Relaxed surfaces of Ga2Mo3O12 (R-3c)

Miller indices refer to the conventional cell with roughly a = 9.2 Å, c = 23.3 Å. A slab's termination, or an adsorbate's site, needn't be the most stable one. Unless it was free, the lattice is the bulk crystal's, which may come from another functional.

A (10-14) slab (8 Ga, 12 Mo and 48 O atoms), relaxed in r2SCAN+U with the first 28 atoms held:
68
Lattice="9.1735 0 0 0 13.2269 0 0 0 23.4223" pbc="T T F"
O 7.612 2.454 9.001
O 1.561 9.067 9.001
O 5.597 4.512 9.175
O 3.576 11.126 9.175
Mo 1.291 5.348 9.42
Mo 7.883 11.962 9.42
O 3.017 5.287 9.755
O 6.156 11.901 9.755
O 8.615 0.176 10.117
Ga 0 2.031 10.124
O 0.492 3.938 10.11
O 0.559 6.789 10.117
Ga 0 8.644 10.124
O 8.682 10.551 10.11
O 4.028 0.076 10.803
O 4.095 2.927 10.81
Ga 4.587 4.834 10.797
O 5.146 6.689 10.803
O 5.079 9.541 10.81
Ga 4.587 11.447 10.797
O 1.569 1.577 11.165
O 7.604 8.191 11.165
Mo 3.296 1.516 11.5
Mo 5.878 8.13 11.5
O 8.163 2.353 11.745
O 1.011 8.966 11.745
O 6.148 4.411 11.92
O 3.025 11.024 11.92
O 0.295 0.165 5.836
O 0.369 3.293 5.813
O 8.88 6.777 5.834
O 8.804 9.908 5.811
O 2.657 1.674 6.14
O 6.517 8.29 6.138
Ga 8.991 4.994 6.339
Ga 0.182 11.608 6.339
Mo 1.029 1.721 6.521
Mo 8.146 8.334 6.519
O 7.333 4.58 6.918
O 1.84 11.193 6.917
O 5.408 2.438 7.244
O 3.765 9.053 7.243
O 1.087 5.297 7.66
O 8.086 11.911 7.659
Mo 6.471 3.454 8.074
Mo 2.702 10.067 8.074
O 0.925 1.763 8.29
O 8.249 8.377 8.288
O 3.662 5.102 12.63
O 5.511 11.714 12.633
Mo 7.29 3.412 12.846
Mo 1.885 10.023 12.847
O 3.5 1.568 13.261
O 5.676 8.181 13.261
O 8.353 4.428 13.674
O 0.822 11.038 13.677
O 6.428 2.287 14.005
O 2.749 8.898 14.001
Mo 3.558 5.144 14.399
Mo 5.614 11.757 14.402
Ga 4.77 1.87 14.58
Ga 4.407 8.483 14.581
O 1.929 5.192 14.78
O 7.243 11.803 14.781
O 4.881 0.087 15.085
O 4.217 3.572 15.107
O 4.293 6.7 15.084
O 4.957 10.183 15.11

A (10-14) slab with H2O added as an adsorbate (8 Ga, 2 H, 12 Mo and 49 O atoms), relaxed in r2SCAN+U with the first 20 atoms held:
71
Lattice="9.1735 0 0 0 13.2269 0 0 0 23.4223" pbc="T T F"
O 0.295 0.165 5.836
O 0.369 3.293 5.814
O 8.88 6.777 5.835
O 8.804 9.908 5.812
O 2.657 1.674 6.14
O 6.517 8.29 6.138
Ga 8.991 4.994 6.34
Ga 0.182 11.608 6.339
Mo 1.029 1.721 6.522
Mo 8.146 8.334 6.519
O 7.333 4.58 6.918
O 1.84 11.193 6.917
O 5.408 2.438 7.245
O 3.765 9.053 7.243
O 1.087 5.297 7.66
O 8.086 11.911 7.66
Mo 6.471 3.454 8.075
Mo 2.702 10.067 8.074
O 0.925 1.763 8.291
O 8.249 8.377 8.289
O 7.618 2.398 8.923
O 1.56 9.015 8.939
O 5.619 4.447 9.279
O 3.574 11.052 9.265
Mo 1.357 5.279 9.434
Mo 7.834 11.882 9.435
O 3.054 5.214 9.88
O 6.139 11.797 9.863
Ga 9.14 1.965 9.995
Ga 0.022 8.576 10.007
O 8.57 0.097 10.094
O 0.541 3.87 10.06
O 0.588 6.707 10.089
O 8.667 10.482 10.075
O 1.609 1.386 10.833
O 4.108 2.8 10.818
Ga 4.648 4.697 10.915
O 7.558 8.025 10.879
O 5.095 9.436 10.861
Ga 4.54 11.304 10.901
O 4.093 13.187 10.919
O 5.111 6.563 11.075
Mo 3.244 1.4 11.425
Mo 5.94 8.042 11.531
O 8.362 2.295 11.688
O 0.852 8.859 11.708
O 6.166 4.24 12.048
O 2.963 10.883 11.995
O 3.581 4.771 12.643
O 5.524 11.554 12.623
Mo 2.156 9.475 12.726
Mo 7.177 2.982 12.808
O 3.387 8.165 12.982
O 3.16 1.454 13.218
O 6.084 1.619 13.338
O 6.1 8.206 13.304
O 7.959 3.654 14.145
O 1.567 9.855 14.286
Ga 4.593 1.517 14.393
Mo 3.817 4.856 14.387
Mo 5.504 11.514 14.388
Ga 4.569 8.132 14.451
O 4.852 6.285 14.786
O 4.729 9.953 14.934
O 7.104 11.509 14.898
O 4.412 3.238 15.048
O 2.325 5.252 15.092
O 4.696 13.041 15.059
H 2.414 8.746 15.573
H 2.587 7.195 15.76
O 3.056 8.048 15.822

A (10-14) slab with NH3 added as an adsorbate (8 Ga, 3 H, 12 Mo, 1 N and 48 O atoms), relaxed in r2SCAN+U with the first 20 atoms held:
72
Lattice="9.1735 0 0 0 13.2269 0 0 0 23.4223" pbc="T T F"
O 0.295 0.165 5.836
O 0.369 3.293 5.814
O 8.88 6.777 5.835
O 8.804 9.908 5.812
O 2.657 1.674 6.14
O 6.517 8.29 6.138
Ga 8.991 4.994 6.34
Ga 0.182 11.608 6.339
Mo 1.029 1.721 6.522
Mo 8.146 8.334 6.519
O 7.333 4.58 6.918
O 1.84 11.193 6.917
O 5.408 2.438 7.245
O 3.765 9.053 7.243
O 1.087 5.297 7.66
O 8.086 11.911 7.66
Mo 6.471 3.454 8.075
Mo 2.702 10.067 8.074
O 0.925 1.763 8.291
O 8.249 8.377 8.289
O 7.622 2.415 8.938
O 1.562 9.006 8.933
O 5.612 4.45 9.27
O 3.569 11.051 9.268
Mo 1.363 5.288 9.433
Mo 7.834 11.877 9.434
O 3.063 5.261 9.869
O 6.14 11.749 9.85
Ga 9.149 1.962 9.997
Ga 0.025 8.578 10.008
O 8.532 0.109 10.1
O 0.588 3.857 10.062
O 0.563 6.699 10.09
O 8.696 10.494 10.069
O 1.608 1.327 10.819
O 4.07 2.804 10.78
Ga 4.639 4.695 10.906
O 7.556 8.059 10.897
O 5.061 9.414 10.878
Ga 4.542 11.297 10.9
O 4.126 13.19 10.903
O 5.131 6.552 11.101
Mo 3.246 1.387 11.403
Mo 5.938 8.044 11.551
O 8.41 2.316 11.704
O 0.86 8.866 11.703
O 6.156 4.202 12.029
O 2.971 10.9 12
O 3.571 4.752 12.62
O 5.549 11.544 12.607
Mo 2.138 9.51 12.74
Mo 7.174 2.955 12.795
O 3.346 8.19 13.06
O 3.171 1.446 13.198
O 6.094 1.56 13.267
O 6.078 8.212 13.327
O 7.901 3.62 14.168
O 1.508 9.954 14.259
Ga 4.62 1.494 14.354
Mo 3.843 4.819 14.363
Mo 5.56 11.528 14.374
Ga 4.557 8.135 14.488
O 4.867 6.249 14.762
O 7.166 11.547 14.872
O 4.481 3.21 15.013
O 4.804 9.986 14.964
O 2.357 5.16 15.105
O 4.731 13.039 15.057
H 2.447 8.805 15.703
H 2.66 7.18 15.967
N 3.131 8.085 15.953
H 3.481 8.291 16.88

A (10-14) slab (8 Ga, 12 Mo and 48 O atoms), relaxed in r2SCAN+U with the first 20 atoms held:
68
Lattice="9.1735 0 0 0 13.2269 0 0 0 23.4223" pbc="T T F"
O 0.295 0.165 5.836
O 0.369 3.293 5.814
O 8.88 6.777 5.835
O 8.804 9.908 5.812
O 2.657 1.674 6.14
O 6.517 8.29 6.138
Ga 8.991 4.994 6.34
Ga 0.182 11.608 6.339
Mo 1.029 1.721 6.522
Mo 8.146 8.334 6.519
O 7.333 4.58 6.918
O 1.84 11.193 6.917
O 5.408 2.438 7.245
O 3.765 9.053 7.243
O 1.087 5.297 7.66
O 8.086 11.911 7.66
Mo 6.471 3.454 8.075
Mo 2.702 10.067 8.074
O 0.925 1.763 8.291
O 8.249 8.377 8.289
O 7.607 2.402 8.946
O 1.568 9.01 8.943
O 5.585 4.448 9.248
O 3.585 11.062 9.25
Mo 1.344 5.272 9.437
Mo 7.83 11.884 9.437
O 3.033 5.191 9.903
O 6.142 11.79 9.905
Ga 9.139 1.962 10.006
Ga 0.035 8.577 10.003
O 8.579 0.093 10.092
O 0.516 3.868 10.062
O 0.584 6.704 10.09
O 8.671 10.486 10.06
O 1.623 1.387 10.835
O 7.548 8.017 10.834
O 4.092 2.827 10.88
Ga 4.658 4.704 10.909
O 5.068 9.437 10.884
Ga 4.513 11.316 10.91
O 5.069 6.589 10.978
O 4.113 13.205 10.974
Mo 3.24 1.411 11.47
Mo 5.932 8.029 11.473
O 8.381 2.264 11.717
O 0.799 8.874 11.712
O 6.239 4.272 11.943
O 2.93 10.892 11.946
O 3.712 4.882 12.696
O 5.461 11.492 12.697
Mo 7.157 2.986 12.774
Mo 2.018 9.6 12.772
O 3.117 1.481 13.262
O 6.004 1.655 13.266
O 6.059 8.099 13.265
O 3.174 8.272 13.265
O 7.892 3.651 14.137
O 1.275 10.26 14.135
Ga 4.578 1.56 14.412
Ga 4.597 8.174 14.414
Mo 3.719 4.889 14.456
Mo 5.456 11.501 14.457
O 2.115 4.905 14.937
O 7.061 11.519 14.937
O 4.457 3.297 15.051
O 4.491 6.456 15.069
O 4.72 9.911 15.056
O 4.685 13.069 15.07
